Relaxed surfaces of Pd2SiAl (P21)

Miller indices refer to the conventional cell with roughly a = 4.8 Å, b = 4.8 Å, c = 4.8 Å, beta = 91.2°. A slab's termination, or an adsorbate's site, needn't be the most stable one. Unless it was free, the lattice is the bulk crystal's, which may come from another functional.

A (10-2) slab (10 Al, 20 Pd and 10 Si atoms), relaxed in r2SCAN:
40
Lattice="4.8616 0 0 0 10.6962 0 0 0 23.5349" pbc="T T F"
Pd 3.125 0.412 7.312
Al 0.706 1.276 7.331
Al 3.07 2.944 7.329
Si 4.161 5.939 7.257
Pd 4.162 8.391 7.441
Pd 1.754 6.755 7.558
Si 1.635 9.218 7.585
Pd 0.635 3.903 7.742
Si 4.189 10.186 9.245
Pd 3.121 4.696 9.3
Al 3.181 7.322 9.525
Pd 4.154 1.995 9.583
Al 0.718 5.647 9.627
Pd 1.718 0.317 9.748
Si 1.639 2.787 9.811
Pd 0.762 8.254 9.963
Pd 3.205 9.023 11.436
Si 4.115 3.789 11.465
Al 3.197 0.941 11.698
Pd 4.159 6.294 11.724
Pd 1.728 4.607 11.81
Al 0.767 9.96 11.837
Pd 0.774 1.878 12.099
Si 1.684 7.112 12.07
Pd 3.193 2.647 13.572
Si 4.069 8.114 13.723
Pd 4.149 10.584 13.787
Al 3.149 5.254 13.908
Al 0.75 3.579 14.01
Pd 1.723 8.906 13.952
Pd 0.69 6.205 14.235
Si 1.758 0.715 14.289
Pd 3.066 6.998 15.793
Si 4.065 1.682 15.949
Pd 4.185 4.146 15.977
Pd 1.731 2.51 16.094
Al 0.639 7.957 16.206
Al 3.137 9.625 16.204
Pd 0.694 10.489 16.223
Si 1.73 4.962 16.278

A (100) slab (6 Al, 12 Pd and 6 Si atoms), relaxed in r2SCAN:
24
Lattice="4.7994 0 0 0 4.8616 0 0 0 27.3604" pbc="T T F"
Si 1.821 3.263 7.244
Pd 4.225 4.089 7.237
Al 4.322 1.69 7.927
Pd 1.898 0.74 8.126
Al 0.353 4.135 9.539
Pd 2.752 3.121 9.661
Si 2.833 0.745 10.417
Pd 0.423 1.715 10.552
Pd 4.168 4.137 11.965
Si 1.772 3.185 12.059
Pd 1.815 0.694 12.93
Al 4.218 1.7 12.933
Pd 2.664 3.124 14.431
Al 0.26 4.131 14.428
Si 2.706 0.754 15.301
Pd 0.31 1.706 15.396
Pd 4.055 4.145 16.809
Si 1.645 3.176 16.943
Pd 1.726 0.69 17.699
Al 4.125 1.704 17.822
Pd 2.58 3.171 19.234
Al 0.156 4.121 19.434
Si 2.657 0.832 20.117
Pd 0.253 1.658 20.124

A (010) slab (6 Al, 12 Pd and 6 Si atoms), relaxed in r2SCAN with the first 8 atoms held:
24
Lattice="4.7994 0 0 -0.1071 4.8318 0 0 0 27.4151" pbc="T T F"
Al 4.313 1.679 12.002
Pd 0.435 4.124 12.006
Si 2.814 4.052 12.942
Pd 1.91 1.663 12.983
Pd 4.258 0.708 14.437
Al 0.379 3.153 14.432
Si 1.878 0.78 15.373
Pd 2.782 3.169 15.414
Al 4.302 1.74 7.196
Pd 0.41 4.136 7.281
Si 2.815 4.104 7.738
Pd 1.89 1.721 8.13
Pd 4.207 0.715 9.62
Al 0.356 3.176 9.567
Si 1.856 0.771 10.426
Pd 2.782 3.16 10.577
Al 4.298 1.662 16.892
Pd 0.439 4.091 16.874
Pd 1.887 1.63 17.778
Si 2.82 4.045 17.838
Pd 4.267 0.727 19.304
Al 0.335 3.163 19.419
Pd 2.709 3.097 20.101
Si 1.903 0.663 20.16

A (001) slab (6 Al, 12 Pd and 6 Si atoms), relaxed in r2SCAN with the first 8 atoms held:
24
Lattice="4.833 0 0 0 4.8616 0 0 0 27.3058" pbc="T T F"
Si 0.632 1.671 11.938
Pd 1.514 4.142 11.99
Pd 3 1.711 12.895
Si 3.882 4.102 12.947
Pd 0.507 0.734 14.316
Al 1.477 3.161 14.393
Al 2.931 0.73 15.29
Pd 3.901 3.165 15.368
Si 0.74 1.803 7.252
Pd 1.574 4.202 7.344
Pd 3.109 1.743 8.034
Si 3.985 4.13 7.988
Pd 0.561 0.763 9.597
Al 1.576 3.168 9.573
Al 3.001 0.739 10.41
Pd 3.996 3.191 10.594
Si 0.495 1.681 16.793
Pd 1.431 4.128 16.821
Pd 2.825 1.689 17.65
Si 3.779 4.064 17.743
Pd 0.342 0.724 19.091
Al 1.291 3.152 19.431
Pd 3.699 3.136 19.994
Al 2.774 0.669 20.083

A (021) slab (10 Al, 20 Pd and 10 Si atoms), relaxed in r2SCAN with the first 11 atoms held:
40
Lattice="4.833 0 0 0.2127 10.7577 0 0 0 23.6679" pbc="T T F"
Al 3.144 2.127 9.984
Pd 4.22 7.439 10.023
Si 0.738 1.262 11.477
Pd 1.727 6.613 11.536
Al 1.689 4.026 11.747
Pd 0.826 9.475 11.716
Pd 3.106 0.426 11.945
Si 4.095 5.741 11.933
Pd 4.114 3.158 12.191
Al 3.25 8.604 12.152
Si 0.844 7.739 13.645
Pd 1.744 4.365 7.341
Si 0.851 9.713 7.295
Al 1.766 1.849 7.428
Si 4.093 3.54 7.458
Pd 0.846 7.288 7.487
Al 3.282 6.379 7.631
Pd 3.237 8.981 7.674
Pd 4.166 0.99 7.867
Si 0.76 5.472 9.205
Pd 1.677 0.145 9.408
Pd 0.688 2.972 9.605
Al 1.799 8.292 9.591
Si 4.238 9.997 9.703
Pd 3.188 4.724 9.833
Pd 1.629 2.346 13.645
Pd 0.722 5.212 13.806
Pd 3.197 6.908 14.037
Al 1.817 10.495 13.952
Si 3.989 1.477 14.123
Pd 4.263 9.634 14.322
Al 3.115 4.322 14.358
Pd 1.837 8.743 15.835
Pd 0.632 0.961 15.963
Si 0.799 3.43 16.067
Pd 3.116 2.609 16.193
Al 1.747 6.14 16.159
Si 4.199 7.843 16.193
Pd 4.188 5.373 16.326
Al 3.042 0.064 16.471

A (210) slab (10 Al, 20 Pd and 10 Si atoms), relaxed in r2SCAN with the first 11 atoms held:
40
Lattice="4.7994 0 0 -0.1071 10.8575 0 0 0 23.6291" pbc="T T F"
Si 1.771 1.001 9.999
Pd 2.675 6.381 9.992
Al 4.206 0.067 11.467
Pd 0.327 5.505 11.495
Al 0.272 2.899 11.705
Pd 4.044 8.311 11.681
Si 2.707 4.634 11.847
Pd 1.696 10.038 11.889
Pd 2.675 2.028 12.156
Si 1.664 7.505 12.162
Al 4.099 6.571 13.63
Al 4.164 8.734 7.142
Pd 0.485 3.359 7.298
Al 0.464 0.814 7.392
Si 2.837 2.477 7.412
Pd 4.158 6.167 7.39
Si 1.79 5.432 7.63
Pd 1.753 7.874 7.65
Pd 2.737 10.768 7.857
Al 4.179 4.407 9.224
Pd 0.36 9.861 9.341
Al 0.255 7.227 9.522
Pd 4.142 1.808 9.564
Si 2.72 8.99 9.628
Pd 1.811 3.537 9.82
Pd 0.304 1.197 13.621
Pd 4.035 3.992 13.782
Al 0.187 9.423 13.88
Si 2.695 0.272 14.005
Pd 1.681 5.713 13.977
Pd 2.616 8.52 14.288
Si 1.572 3.212 14.423
Pd 0.299 7.702 15.828
Pd 3.976 10.556 15.919
Pd 1.77 1.381 16.08
Al 4.195 2.298 16.073
Al 0.194 5.111 16.134
Si 2.712 6.712 16.105
Pd 2.637 4.266 16.263
Si 1.55 9.837 16.278
